Relaxed surfaces of CoTi2O5 (Cmcm)

Miller indices refer to the conventional cell with roughly a = 3.7 Å, b = 9.7 Å, c = 10.1 Å. A slab's termination, or an adsorbate's site, needn't be the most stable one. Unless it was free, the lattice is the bulk crystal's, which may come from another functional.

A (100) slab (16 Co, 80 O and 32 Ti atoms), relaxed in r2SCAN+U:
128
Lattice="10.1138 0 0 0 19.5079 0 0 0 20.2872" pbc="T T F"
O 6.139 0.436 7.201
O 9.004 0.428 7.243
O 1.093 9.32 7.22
O 3.959 9.325 7.224
O 6.151 10.182 7.213
O 9.018 10.185 7.215
O 1.081 19.076 7.211
O 3.95 19.078 7.234
O 2.519 1.977 7.343
O 5.623 2.883 7.321
O 9.532 2.877 7.316
O 0.564 6.872 7.314
O 4.486 6.876 7.318
O 7.58 7.774 7.349
O 2.528 11.735 7.342
O 5.639 12.629 7.315
O 9.55 12.63 7.317
O 0.576 16.628 7.319
O 4.492 16.633 7.312
O 7.578 17.53 7.347
Co 7.573 1.749 7.438
Co 2.526 8.004 7.433
Co 7.584 11.499 7.437
Co 2.514 17.763 7.439
Ti 0.67 1.359 7.523
Ti 4.361 1.364 7.522
Ti 5.74 8.391 7.524
Ti 9.428 8.391 7.521
Ti 0.685 11.111 7.523
Ti 4.372 11.113 7.517
Ti 9.423 18.143 7.523
Ti 5.737 18.154 7.522
Ti 5.728 3.577 9.029
Ti 9.425 3.571 9.027
O 1.115 4.394 9.047
O 3.924 4.399 9.044
O 8.984 5.358 9.048
Ti 0.674 6.176 9.023
Ti 4.37 6.182 9.027
Ti 5.738 13.335 9.02
Ti 9.438 13.322 9.024
O 3.938 14.154 9.029
O 6.186 15.117 9.047
O 8.993 15.104 9.039
Ti 0.685 15.924 9.025
Ti 4.383 15.94 9.016
O 6.171 5.36 9.056
O 1.129 14.143 9.055
O 7.579 2.775 9.221
Co 2.52 2.999 9.195
Co 7.58 6.753 9.198
O 2.524 6.98 9.214
O 7.589 12.529 9.218
Co 2.538 12.751 9.192
Co 7.593 16.509 9.198
O 2.531 16.731 9.217
O 0.585 1.72 9.291
O 4.451 1.73 9.291
O 5.645 8.034 9.295
O 9.521 8.027 9.289
O 0.597 11.47 9.294
O 4.456 11.479 9.285
O 5.641 17.789 9.291
O 9.505 17.78 9.291
O 5.644 3.154 11
O 9.518 3.153 10.997
O 0.594 6.598 10.998
O 4.45 6.6 10.998
O 5.644 12.908 10.988
O 9.515 12.908 10.999
O 0.589 16.35 10.989
O 4.458 16.35 10.997
Co 7.576 1.875 11.093
O 2.516 2.105 11.073
O 7.584 7.655 11.07
Co 2.534 7.875 11.092
Co 7.593 11.628 11.087
O 2.529 11.859 11.071
O 7.569 17.406 11.073
Co 2.523 17.631 11.086
O 6.169 0.482 11.247
O 8.979 0.479 11.233
O 1.125 9.268 11.239
O 3.934 9.279 11.24
O 6.181 10.239 11.229
O 8.993 10.227 11.242
O 1.112 19.023 11.238
O 3.921 19.033 11.237
Ti 0.673 1.302 11.267
Ti 4.371 1.305 11.261
Ti 9.44 8.444 11.259
Ti 5.737 8.461 11.263
Ti 0.68 11.049 11.266
Ti 4.374 11.065 11.257
Ti 5.722 18.204 11.266
Ti 9.424 18.207 11.255
Ti 5.739 3.523 12.767
Ti 9.429 3.508 12.766
Ti 0.688 6.228 12.767
Ti 4.377 6.249 12.767
Co 7.605 6.62 12.843
Co 2.552 12.891 12.848
Ti 5.752 13.275 12.758
Ti 9.438 13.263 12.767
Ti 0.686 15.987 12.757
Ti 4.373 15.995 12.764
Co 7.609 16.371 12.845
O 7.582 2.901 12.941
Co 2.547 3.136 12.852
O 2.523 6.858 12.945
O 7.579 12.65 12.936
O 2.52 16.612 12.936
O 0.556 1.989 12.975
O 4.471 2.008 12.967
O 1.106 4.439 13.044
O 6.162 5.319 13.022
O 9.533 7.746 12.966
O 5.616 7.764 12.974
O 0.563 11.744 12.974
O 4.485 11.758 12.961
O 1.107 14.191 13.027
O 6.166 15.071 13.023
O 5.601 17.518 12.978
O 9.53 17.498 12.959
O 3.976 4.457 13.116
O 9.028 5.298 13.101
O 3.978 14.208 13.121
O 9.033 15.05 13.112

A (100) slab (16 Co, 80 O and 32 Ti atoms), relaxed in r2SCAN+U:
128
Lattice="10.1138 0 0 0 19.5079 0 0 0 20.2872" pbc="T T F"
O 5.991 0.377 5.718
O 4.091 9.381 5.707
O 9.149 10.126 5.707
O 0.933 19.13 5.717
O 9.596 2.915 6.029
O 0.471 6.831 6.017
O 5.527 12.677 6.017
O 4.54 16.593 6.028
O 2.495 1.969 6.077
O 5.612 2.833 6.067
O 4.466 6.927 6.076
O 7.577 7.787 6.078
O 2.52 11.721 6.079
O 9.523 12.58 6.077
O 0.555 16.675 6.067
O 7.552 17.538 6.076
O 8.886 0.477 6.214
Co 7.382 1.699 6.187
Co 2.703 8.059 6.189
Ti 9.463 8.351 6.239
O 1.191 9.269 6.232
O 6.247 10.239 6.232
Ti 4.406 11.157 6.239
Co 7.76 11.448 6.188
Co 2.325 17.808 6.185
O 3.829 19.03 6.213
Ti 4.28 1.313 6.27
Ti 0.61 1.397 6.252
Ti 5.795 8.447 6.285
Ti 0.739 11.061 6.286
Ti 5.668 18.11 6.251
Ti 9.337 18.194 6.269
Ti 0.669 6.174 7.742
Ti 5.726 13.333 7.742
Ti 5.7 3.572 7.759
Ti 9.408 3.574 7.753
O 1.108 4.402 7.788
O 3.915 4.399 7.777
O 8.964 5.346 7.802
O 6.16 5.358 7.765
Ti 4.38 6.187 7.768
Ti 9.436 13.32 7.768
O 1.104 14.149 7.765
O 3.907 14.163 7.803
O 6.166 15.105 7.787
O 8.973 15.108 7.777
Ti 0.643 15.935 7.759
Ti 4.351 15.934 7.753
O 7.571 2.77 7.924
Co 2.502 3 7.941
Co 7.568 6.754 7.943
O 2.504 6.981 7.92
O 7.56 12.526 7.92
Co 2.511 12.754 7.944
Co 7.559 16.508 7.942
O 2.515 16.738 7.923
O 0.601 1.719 8.03
O 4.436 1.738 8.032
O 5.639 8.02 8.047
O 9.471 8.023 8.018
O 0.582 11.487 8.047
O 4.413 11.485 8.018
O 5.659 17.789 8.03
O 9.493 17.77 8.032
O 5.649 3.15 9.716
O 9.487 3.142 9.723
O 0.582 6.613 9.705
O 4.414 6.599 9.732
O 5.639 12.894 9.705
O 9.471 12.909 9.732
O 0.592 16.358 9.715
O 4.43 16.366 9.723
Co 7.585 1.877 9.811
O 2.505 2.104 9.828
O 7.555 7.648 9.831
Co 2.517 7.877 9.807
Co 7.574 11.63 9.806
O 2.498 11.859 9.831
O 7.562 17.403 9.828
Co 2.528 17.631 9.81
O 8.979 0.468 9.948
O 3.915 9.286 9.932
O 8.972 10.221 9.933
O 3.922 19.039 9.949
O 6.172 0.484 9.99
Ti 0.669 1.3 10.008
Ti 4.378 1.307 9.984
Ti 9.43 8.444 9.976
Ti 5.721 8.456 10.016
O 1.109 9.27 10.003
O 6.166 10.237 10.003
Ti 0.664 11.051 10.017
Ti 4.373 11.064 9.975
Ti 5.726 18.207 10.008
Ti 9.435 18.2 9.984
O 1.116 19.024 9.99
Ti 9.47 3.479 11.501
Ti 5.799 3.566 11.479
O 1.191 4.398 11.527
O 6.245 5.36 11.542
Ti 0.736 6.192 11.467
Ti 4.401 6.274 11.512
Ti 9.457 13.234 11.512
Ti 5.793 13.315 11.467
O 1.188 14.147 11.542
O 6.248 15.11 11.526
Ti 0.742 15.942 11.478
Ti 4.413 16.028 11.501
Co 2.699 3.178 11.564
Co 7.756 6.573 11.563
Co 2.699 12.934 11.564
Co 7.755 16.33 11.565
O 0.481 1.957 11.729
O 4.468 2.049 11.679
O 7.586 2.91 11.671
O 2.52 6.847 11.672
O 9.518 7.705 11.673
O 5.521 7.799 11.734
O 0.464 11.709 11.734
O 4.461 11.802 11.673
O 7.577 12.66 11.672
O 2.53 16.597 11.67
O 9.525 17.458 11.678
O 5.538 17.55 11.729
O 4.086 4.5 12.041
O 9.145 5.251 12.032
O 4.088 14.256 12.033
O 9.142 15.007 12.041

A (100) slab with H added as an adsorbate (16 Co, 1 H, 80 O and 32 Ti atoms, net moment 1 μB), relaxed in r2SCAN+U with the first 32 atoms held:
129
Lattice="10.1138 0 0 0 19.5079 0 0 0 20.2872" pbc="T T F"
O 5.991 0.377 5.718
O 4.091 9.381 5.707
O 9.149 10.126 5.707
O 0.933 19.13 5.717
O 9.596 2.915 6.029
O 0.471 6.831 6.017
O 5.527 12.677 6.017
O 4.54 16.593 6.028
O 2.495 1.969 6.077
O 5.612 2.833 6.067
O 4.466 6.927 6.076
O 7.577 7.787 6.078
O 2.52 11.721 6.079
O 9.523 12.58 6.077
O 0.555 16.675 6.067
O 7.552 17.538 6.076
O 8.886 0.477 6.214
Co 7.382 1.699 6.187
Co 2.703 8.059 6.189
Ti 9.463 8.351 6.239
O 1.191 9.269 6.232
O 6.247 10.239 6.232
Ti 4.406 11.157 6.239
Co 7.76 11.448 6.188
Co 2.325 17.808 6.185
O 3.829 19.03 6.213
Ti 4.28 1.313 6.27
Ti 0.61 1.397 6.252
Ti 5.795 8.447 6.285
Ti 0.739 11.061 6.286
Ti 5.668 18.11 6.251
Ti 9.337 18.194 6.269
Ti 0.677 6.164 7.748
Ti 5.719 13.333 7.742
Ti 4.344 15.93 7.748
Ti 5.699 3.536 7.802
Ti 9.408 3.564 7.756
O 1.125 4.412 7.764
O 3.911 4.404 7.789
O 6.157 5.352 7.822
O 8.979 5.353 7.828
Ti 4.385 6.17 7.785
Ti 9.434 13.346 7.759
O 1.097 14.16 7.78
O 3.904 14.157 7.777
O 6.165 15.1 7.798
O 8.966 15.119 7.757
Ti 0.64 15.959 7.766
O 7.583 2.781 7.917
Co 2.507 2.993 7.928
O 2.521 6.991 7.943
O 7.554 12.532 7.917
Co 2.51 12.764 7.933
Co 7.559 16.517 7.95
O 2.511 16.736 7.921
O 0.588 1.721 8.02
O 4.429 1.732 8.019
Co 7.574 6.74 7.961
O 5.648 8.034 8.048
O 9.41 8.048 8.026
O 0.604 11.491 8.048
O 4.407 11.489 8.015
O 5.662 17.776 8.032
O 9.502 17.773 8.037
O 5.653 3.048 9.717
O 9.533 3.14 9.698
O 0.577 6.664 9.702
O 5.625 12.898 9.723
O 9.477 12.909 9.713
O 4.42 16.323 9.711
O 0.608 16.353 9.731
Co 7.567 1.897 9.835
O 2.505 2.081 9.78
O 4.479 6.633 9.774
Co 2.519 7.892 9.819
Co 7.57 11.66 9.795
O 7.582 17.407 9.831
Co 2.514 17.643 9.809
O 7.505 7.638 9.917
Ti 5.751 8.513 9.909
O 3.912 9.309 9.947
O 6.186 10.236 9.865
O 2.521 11.886 9.851
O 1.11 19.038 9.94
O 6.184 0.46 10.024
O 8.972 0.489 9.985
Ti 0.689 1.313 9.986
Ti 4.408 1.348 10.01
Ti 9.449 8.447 9.991
O 1.098 9.291 9.993
O 8.968 10.243 9.981
Ti 0.615 11.073 9.995
Ti 4.315 11.097 9.985
Ti 5.676 18.216 9.99
Ti 9.4 18.229 10.005
O 3.935 19.021 9.963
O 1.217 4.45 11.42
Ti 9.478 3.498 11.484
Ti 0.761 6.205 11.469
Ti 4.376 6.226 11.546
Ti 5.664 13.221 11.506
Ti 9.318 13.35 11.478
O 8.867 15.127 11.494
Ti 4.28 15.929 11.472
Ti 0.609 16.055 11.51
Co 7.356 16.335 11.547
O 7.661 3.005 11.614
Co 2.604 3.1 11.562
Ti 5.755 3.63 11.566
Co 2.275 12.971 11.576
O 3.829 14.112 11.594
O 0.554 2.005 11.721
O 4.386 2.03 11.688
Co 7.796 6.566 11.652
O 2.515 6.921 11.712
O 9.515 7.733 11.681
O 4.603 11.641 11.727
O 0.545 11.821 11.681
O 7.549 12.658 11.673
O 2.497 16.589 11.67
O 5.591 17.434 11.682
O 9.617 17.565 11.736
O 3.948 4.515 11.926
O 6.161 5.559 11.897
O 5.405 8.054 11.853
O 5.993 14.99 12.023
O 9.196 5.272 12.084
O 0.894 14.275 12.084
H 4.987 8.807 12.289

A (100) slab with H added as an adsorbate (16 Co, 1 H, 80 O and 32 Ti atoms, net moment 1 μB), relaxed in r2SCAN+U with the first 32 atoms held:
129
Lattice="10.1138 0 0 0 19.5079 0 0 0 20.2872" pbc="T T F"
O 5.991 0.377 5.718
O 4.091 9.381 5.707
O 9.149 10.126 5.707
O 0.933 19.13 5.717
O 9.596 2.915 6.029
O 0.471 6.831 6.017
O 5.527 12.677 6.017
O 4.54 16.593 6.028
O 2.495 1.969 6.077
O 5.612 2.833 6.067
O 4.466 6.927 6.076
O 7.577 7.787 6.078
O 2.52 11.721 6.079
O 9.523 12.58 6.077
O 0.555 16.675 6.067
O 7.552 17.538 6.076
O 8.886 0.477 6.214
Co 7.382 1.699 6.187
Co 2.703 8.059 6.189
Ti 9.463 8.351 6.239
O 1.191 9.269 6.232
O 6.247 10.239 6.232
Ti 4.406 11.157 6.239
Co 7.76 11.448 6.188
Co 2.325 17.808 6.185
O 3.829 19.03 6.213
Ti 4.28 1.313 6.27
Ti 0.61 1.397 6.252
Ti 5.795 8.447 6.285
Ti 0.739 11.061 6.286
Ti 5.668 18.11 6.251
Ti 9.337 18.194 6.269
Ti 5.715 13.329 7.746
Ti 4.345 15.926 7.749
Ti 5.697 3.576 7.756
Ti 9.41 3.581 7.75
O 1.116 4.411 7.798
O 3.925 4.412 7.792
O 6.169 5.357 7.769
O 8.975 5.351 7.795
Ti 0.672 6.186 7.75
Ti 4.392 6.208 7.773
Ti 9.427 13.323 7.765
O 1.097 14.152 7.778
O 3.897 14.166 7.776
O 6.158 15.109 7.796
O 8.969 15.112 7.767
Ti 0.635 15.939 7.763
O 7.575 2.775 7.923
Co 2.517 3.009 7.94
O 7.55 12.537 7.913
Co 2.51 12.754 7.941
Co 7.562 16.505 7.938
O 2.506 16.739 7.925
O 0.605 1.728 8.026
O 4.438 1.74 8.036
Co 7.58 6.756 7.951
O 2.515 6.991 7.952
O 5.653 7.994 8.016
O 9.472 8.024 8.03
O 0.567 11.481 8.045
O 4.394 11.495 8.022
O 5.667 17.791 8.026
O 9.49 17.771 8.035
O 9.499 3.131 9.718
O 5.676 3.159 9.726
O 0.585 6.595 9.734
O 9.461 12.897 9.722
O 5.637 12.957 9.722
O 0.592 16.35 9.732
O 4.436 16.385 9.71
Co 7.573 1.867 9.795
O 2.525 2.093 9.823
O 4.482 6.628 9.776
Co 2.494 7.904 9.838
Co 7.536 11.653 9.806
O 2.474 11.886 9.832
O 7.577 17.396 9.836
Co 2.509 17.624 9.806
O 6.166 0.472 9.929
O 7.588 7.584 9.876
Ti 5.72 8.492 9.942
O 6.112 10.303 9.907
O 1.112 19.024 9.924
O 8.976 0.471 9.991
Ti 0.66 1.284 9.969
Ti 4.368 1.297 10.001
Ti 9.387 8.434 10.008
O 1.068 9.274 9.985
O 8.929 10.218 9.994
Ti 0.613 11.055 10.001
Ti 4.309 11.062 10.006
Ti 5.704 18.198 9.98
Ti 9.409 18.193 10.009
O 3.914 19.031 10.005
O 3.833 9.329 10.079
Ti 5.721 3.475 11.495
Ti 9.381 3.511 11.485
Ti 4.248 6.132 11.494
Ti 0.611 6.243 11.504
Ti 5.634 13.246 11.496
Ti 9.31 13.322 11.486
O 3.802 14.171 11.503
O 8.871 15.118 11.547
Ti 0.61 16.027 11.514
Ti 4.271 15.954 11.475
Co 2.355 3.114 11.579
O 3.829 4.378 11.577
O 8.93 5.297 11.627
Co 7.493 6.575 11.608
Co 2.307 12.934 11.575
Co 7.354 16.319 11.568
O 0.572 2.002 11.684
O 4.561 1.97 11.721
O 7.562 2.884 11.68
O 2.486 6.837 11.699
O 9.555 7.743 11.748
O 0.52 11.798 11.693
O 7.529 12.673 11.683
O 2.489 16.611 11.678
O 5.617 17.47 11.678
O 9.618 17.556 11.734
O 4.51 11.742 11.752
O 6.022 5.29 11.935
O 5.577 7.767 11.949
O 0.982 4.457 11.987
O 0.915 14.253 12.052
O 5.959 15.013 12.069
H 5.352 8.501 12.531

A (100) slab with H added as an adsorbate (16 Co, 1 H, 80 O and 32 Ti atoms, net moment 1 μB), relaxed in r2SCAN+U with the first 32 atoms held:
129
Lattice="10.1138 0 0 0 19.5079 0 0 0 20.2872" pbc="T T F"
O 5.991 0.377 5.718
O 4.091 9.381 5.707
O 9.149 10.126 5.707
O 0.933 19.13 5.717
O 9.596 2.915 6.029
O 0.471 6.831 6.017
O 5.527 12.677 6.017
O 4.54 16.593 6.028
O 2.495 1.969 6.077
O 5.612 2.833 6.067
O 4.466 6.927 6.076
O 7.577 7.787 6.078
O 2.52 11.721 6.079
O 9.523 12.58 6.077
O 0.555 16.675 6.067
O 7.552 17.538 6.076
O 8.886 0.477 6.214
Co 7.382 1.699 6.187
Co 2.703 8.059 6.189
Ti 9.463 8.351 6.239
O 1.191 9.269 6.232
O 6.247 10.239 6.232
Ti 4.406 11.157 6.239
Co 7.76 11.448 6.188
Co 2.325 17.808 6.185
O 3.829 19.03 6.213
Ti 4.28 1.313 6.27
Ti 0.61 1.397 6.252
Ti 5.795 8.447 6.285
Ti 0.739 11.061 6.286
Ti 5.668 18.11 6.251
Ti 9.337 18.194 6.269
Ti 0.67 6.173 7.742
Ti 5.72 13.327 7.746
Ti 5.703 3.567 7.759
Ti 9.41 3.577 7.754
O 1.115 4.409 7.781
O 3.918 4.397 7.777
O 6.161 5.357 7.766
O 8.969 5.353 7.796
Ti 4.382 6.183 7.767
Ti 9.433 13.341 7.758
O 1.094 14.168 7.793
O 3.901 14.159 7.791
O 6.156 15.101 7.801
O 8.964 15.117 7.76
Ti 4.344 15.929 7.751
Ti 0.628 15.968 7.768
O 7.575 2.778 7.919
Co 2.506 2.999 7.942
Co 7.569 6.753 7.94
O 2.505 6.983 7.921
O 7.554 12.527 7.92
Co 2.504 12.764 7.941
Co 7.554 16.512 7.945
O 2.5 16.745 7.94
O 0.616 1.73 8.031
O 4.449 1.727 8.034
O 5.64 8.017 8.046
O 9.461 8.038 8.018
O 0.577 11.495 8.047
O 4.42 11.485 8.021
O 9.489 17.748 8.015
O 5.665 17.79 8.032
O 5.66 3.144 9.718
O 9.482 3.191 9.723
O 0.575 6.631 9.706
O 4.416 6.595 9.733
O 5.651 12.893 9.724
O 9.466 12.94 9.723
O 4.433 16.367 9.716
Co 7.591 1.885 9.809
O 2.539 2.124 9.827
O 7.555 7.646 9.835
Co 2.502 7.87 9.805
Co 7.547 11.634 9.804
O 2.502 11.839 9.815
O 0.578 16.373 9.776
Co 2.519 17.654 9.818
O 9.003 0.52 9.927
O 3.9 9.273 9.928
O 7.533 17.319 9.869
O 6.188 0.463 9.988
Ti 0.693 1.294 10.007
Ti 4.395 1.305 9.994
Ti 5.728 8.446 10.011
Ti 9.429 8.441 9.982
O 1.097 9.279 9.997
O 6.155 10.226 9.977
O 8.962 10.238 9.96
Ti 4.337 11.037 9.974
Ti 0.626 11.054 9.989
Ti 5.723 18.188 9.997
Ti 9.405 18.218 9.966
O 3.939 19.028 9.995
O 1.185 19.084 10.078
Ti 9.485 3.483 11.499
Ti 5.813 3.566 11.481
O 1.208 4.412 11.499
O 6.252 5.366 11.544
Ti 0.743 6.192 11.47
Ti 4.405 6.274 11.513
Ti 5.63 13.208 11.501
Ti 9.325 13.328 11.48
O 3.822 14.142 11.486
Ti 4.296 15.936 11.475
Ti 0.698 15.964 11.534
Co 7.323 16.255 11.545
Co 2.709 3.182 11.559
Co 7.769 6.565 11.571
Co 2.364 12.864 11.57
O 8.936 15.168 11.619
O 0.497 1.978 11.748
O 4.491 2.047 11.688
O 7.593 2.916 11.679
O 2.523 6.855 11.677
O 9.514 7.715 11.675
O 5.515 7.804 11.733
O 4.486 11.708 11.721
O 0.519 11.807 11.682
O 7.552 12.683 11.668
O 2.516 16.597 11.713
O 5.596 17.433 11.704
O 4.095 4.502 12.047
O 0.996 14.223 12.005
O 9.79 17.608 12.033
O 9.167 5.258 12.062
O 5.959 14.968 12.085
H 0.174 18.341 12.421

A (100) slab with H added as an adsorbate (16 Co, 1 H, 80 O and 32 Ti atoms, net moment 1 μB), relaxed in r2SCAN+U with the first 32 atoms held:
129
Lattice="10.1138 0 0 0 19.5079 0 0 0 20.2872" pbc="T T F"
O 5.991 0.377 5.718
O 4.091 9.381 5.707
O 9.149 10.126 5.707
O 0.933 19.13 5.717
O 9.596 2.915 6.029
O 0.471 6.831 6.017
O 5.527 12.677 6.017
O 4.54 16.593 6.028
O 2.495 1.969 6.077
O 5.612 2.833 6.067
O 4.466 6.927 6.076
O 7.577 7.787 6.078
O 2.52 11.721 6.079
O 9.523 12.58 6.077
O 0.555 16.675 6.067
O 7.552 17.538 6.076
O 8.886 0.477 6.214
Co 7.382 1.699 6.187
Co 2.703 8.059 6.189
Ti 9.463 8.351 6.239
O 1.191 9.269 6.232
O 6.247 10.239 6.232
Ti 4.406 11.157 6.239
Co 7.76 11.448 6.188
Co 2.325 17.808 6.185
O 3.829 19.03 6.213
Ti 4.28 1.313 6.27
Ti 0.61 1.397 6.252
Ti 5.795 8.447 6.285
Ti 0.739 11.061 6.286
Ti 5.668 18.11 6.251
Ti 9.337 18.194 6.269
Ti 5.706 3.579 7.748
Ti 5.728 13.334 7.742
Ti 9.419 3.55 7.791
O 1.105 4.403 7.825
O 3.919 4.401 7.774
O 8.966 5.331 7.836
O 6.16 5.368 7.767
Ti 0.647 6.18 7.756
Ti 4.372 6.189 7.767
Ti 9.436 13.319 7.768
O 1.104 14.15 7.757
O 3.909 14.162 7.801
O 6.166 15.106 7.786
O 8.971 15.106 7.772
Ti 0.64 15.931 7.757
Ti 4.351 15.935 7.754
O 7.56 2.774 7.897
Co 2.505 3.008 7.927
O 2.495 6.979 7.928
O 7.56 12.529 7.918
Co 2.514 12.756 7.942
Co 7.56 16.507 7.939
O 2.514 16.731 7.922
O 0.596 1.715 8.02
O 4.469 1.732 8.038
Co 7.584 6.753 7.953
O 5.665 8.032 8.044
O 9.467 8.008 8.018
O 0.583 11.503 8.044
O 4.416 11.481 8.018
O 5.657 17.79 8.03
O 9.472 17.764 8.036
Co 7.569 1.857 9.749
O 9.431 3.027 9.735
O 5.719 3.179 9.72
O 0.564 6.609 9.742
O 4.447 6.66 9.712
O 5.64 12.9 9.708
O 9.469 12.92 9.735
O 0.591 16.338 9.717
O 4.436 16.362 9.726
O 2.512 2.07 9.765
Co 2.502 7.895 9.801
Co 7.574 11.64 9.807
O 2.512 11.862 9.827
O 7.545 17.384 9.84
Co 2.5 17.615 9.805
O 7.577 7.623 9.869
O 1.117 9.293 9.918
O 8.971 10.238 9.935
O 1.084 19.009 9.948
O 3.892 19.02 9.937
O 8.945 0.441 10.04
O 6.147 0.474 10.002
Ti 0.61 1.313 9.991
Ti 4.312 1.262 9.961
Ti 5.725 8.459 9.991
Ti 9.411 8.454 10.007
O 3.928 9.284 9.974
O 6.172 10.24 9.981
Ti 0.666 11.052 9.997
Ti 4.378 11.069 9.982
Ti 5.737 18.191 10.012
Ti 9.445 18.186 9.995
O 3.796 4.461 11.33
Co 2.391 3.118 11.544
Ti 5.486 3.553 11.454
Ti 0.59 6.289 11.525
Ti 4.262 6.273 11.475
Ti 9.465 13.217 11.519
Ti 5.795 13.319 11.471
O 1.196 14.138 11.547
Ti 0.745 15.924 11.483
Ti 4.407 16.028 11.504
Ti 9.516 3.632 11.559
Co 7.369 6.567 11.641
Co 2.7 12.92 11.569
O 6.248 15.115 11.552
Co 7.772 16.303 11.566
O 0.666 1.997 11.681
O 4.415 2.012 11.709
O 2.516 6.912 11.682
O 5.613 7.721 11.698
O 9.652 7.887 11.725
O 0.479 11.704 11.729
O 4.473 11.798 11.68
O 7.577 12.658 11.676
O 2.525 16.595 11.674
O 9.524 17.437 11.688
O 5.512 17.562 11.737
O 7.462 2.765 11.764
O 8.92 5.436 11.822
O 1.085 4.54 12.013
O 4.085 14.251 12.026
O 5.933 5.246 12.101
O 9.154 14.989 12.063
H 7.493 2.009 12.361

A (100) slab with H added as an adsorbate (16 Co, 1 H, 80 O and 32 Ti atoms, net moment 1 μB), relaxed in r2SCAN+U with the first 32 atoms held:
129
Lattice="10.1138 0 0 0 19.5079 0 0 0 20.2872" pbc="T T F"
O 5.991 0.377 5.718
O 4.091 9.381 5.707
O 9.149 10.126 5.707
O 0.933 19.13 5.717
O 9.596 2.915 6.029
O 0.471 6.831 6.017
O 5.527 12.677 6.017
O 4.54 16.593 6.028
O 2.495 1.969 6.077
O 5.612 2.833 6.067
O 4.466 6.927 6.076
O 7.577 7.787 6.078
O 2.52 11.721 6.079
O 9.523 12.58 6.077
O 0.555 16.675 6.067
O 7.552 17.538 6.076
O 8.886 0.477 6.214
Co 7.382 1.699 6.187
Co 2.703 8.059 6.189
Ti 9.463 8.351 6.239
O 1.191 9.269 6.232
O 6.247 10.239 6.232
Ti 4.406 11.157 6.239
Co 7.76 11.448 6.188
Co 2.325 17.808 6.185
O 3.829 19.03 6.213
Ti 4.28 1.313 6.27
Ti 0.61 1.397 6.252
Ti 5.795 8.447 6.285
Ti 0.739 11.061 6.286
Ti 5.668 18.11 6.251
Ti 9.337 18.194 6.269
Ti 0.672 6.164 7.737
Ti 5.724 13.337 7.743
Ti 5.707 3.566 7.761
Ti 9.421 3.552 7.758
O 1.117 4.399 7.784
O 3.926 4.402 7.774
O 8.973 5.332 7.815
O 6.166 5.357 7.768
Ti 4.386 6.184 7.768
Ti 9.435 13.32 7.768
O 1.099 14.143 7.76
O 3.906 14.161 7.802
O 6.162 15.106 7.789
O 8.963 15.098 7.763
Ti 0.634 15.931 7.759
Ti 4.345 15.937 7.753
O 7.582 2.761 7.945
Co 2.516 3.001 7.945
Co 7.578 6.744 7.938
O 2.503 6.98 7.92
O 7.556 12.522 7.923
Co 2.509 12.756 7.94
Co 7.556 16.51 7.944
O 2.507 16.728 7.92
O 0.611 1.742 8.008
O 4.436 1.742 8.038
O 5.638 8.022 8.047
O 9.482 8.013 8.02
O 0.586 11.482 8.047
O 4.409 11.483 8.018
O 5.648 17.794 8.031
O 9.465 17.756 8.034
O 5.648 3.157 9.727
O 0.595 6.584 9.711
O 4.406 6.601 9.735
O 5.629 12.897 9.708
O 9.476 12.9 9.737
O 0.573 16.294 9.716
O 4.419 16.369 9.721
Co 7.578 1.852 9.83
O 9.513 3.126 9.773
O 7.564 7.669 9.814
Co 2.524 7.877 9.799
Co 7.578 11.638 9.807
O 2.499 11.861 9.836
O 7.524 17.376 9.84
Co 2.51 17.624 9.803
O 2.537 2.191 9.868
O 3.921 9.289 9.941
O 8.972 10.218 9.93
O 1.073 18.962 9.932
O 6.145 0.488 10.003
Ti 0.664 1.272 9.96
Ti 4.348 1.329 9.991
Ti 5.726 8.477 9.999
Ti 9.438 8.45 9.964
O 1.113 9.266 9.988
O 6.169 10.249 9.994
Ti 0.668 11.052 10.014
Ti 4.37 11.076 9.977
Ti 5.697 18.214 10.014
Ti 9.396 18.196 9.994
O 3.891 19.061 9.951
O 8.9 0.414 10.084
Ti 9.397 3.55 11.526
Ti 5.787 3.575 11.487
O 6.245 5.371 11.51
Ti 0.735 6.201 11.467
Ti 4.422 6.296 11.515
Ti 9.456 13.219 11.52
Ti 5.788 13.321 11.471
O 6.236 15.114 11.533
Ti 0.725 15.927 11.477
Ti 4.394 16.029 11.5
Co 2.747 3.256 11.56
O 1.142 4.363 11.611
Co 7.71 6.641 11.565
Co 2.697 12.932 11.578
O 1.178 14.127 11.589
Co 7.757 16.311 11.562
O 4.477 2.082 11.705
O 7.571 2.916 11.715
O 2.516 6.837 11.669
O 9.539 7.708 11.671
O 5.562 7.807 11.729
O 0.459 11.685 11.734
O 4.461 11.8 11.678
O 7.57 12.655 11.674
O 2.514 16.59 11.667
O 9.519 17.432 11.705
O 5.49 17.561 11.736
O 0.348 1.927 12.018
O 9.079 5.289 11.992
O 4.083 14.253 12.042
O 9.13 14.986 12.046
O 4.112 4.541 12.103
H 10.053 1.205 12.51
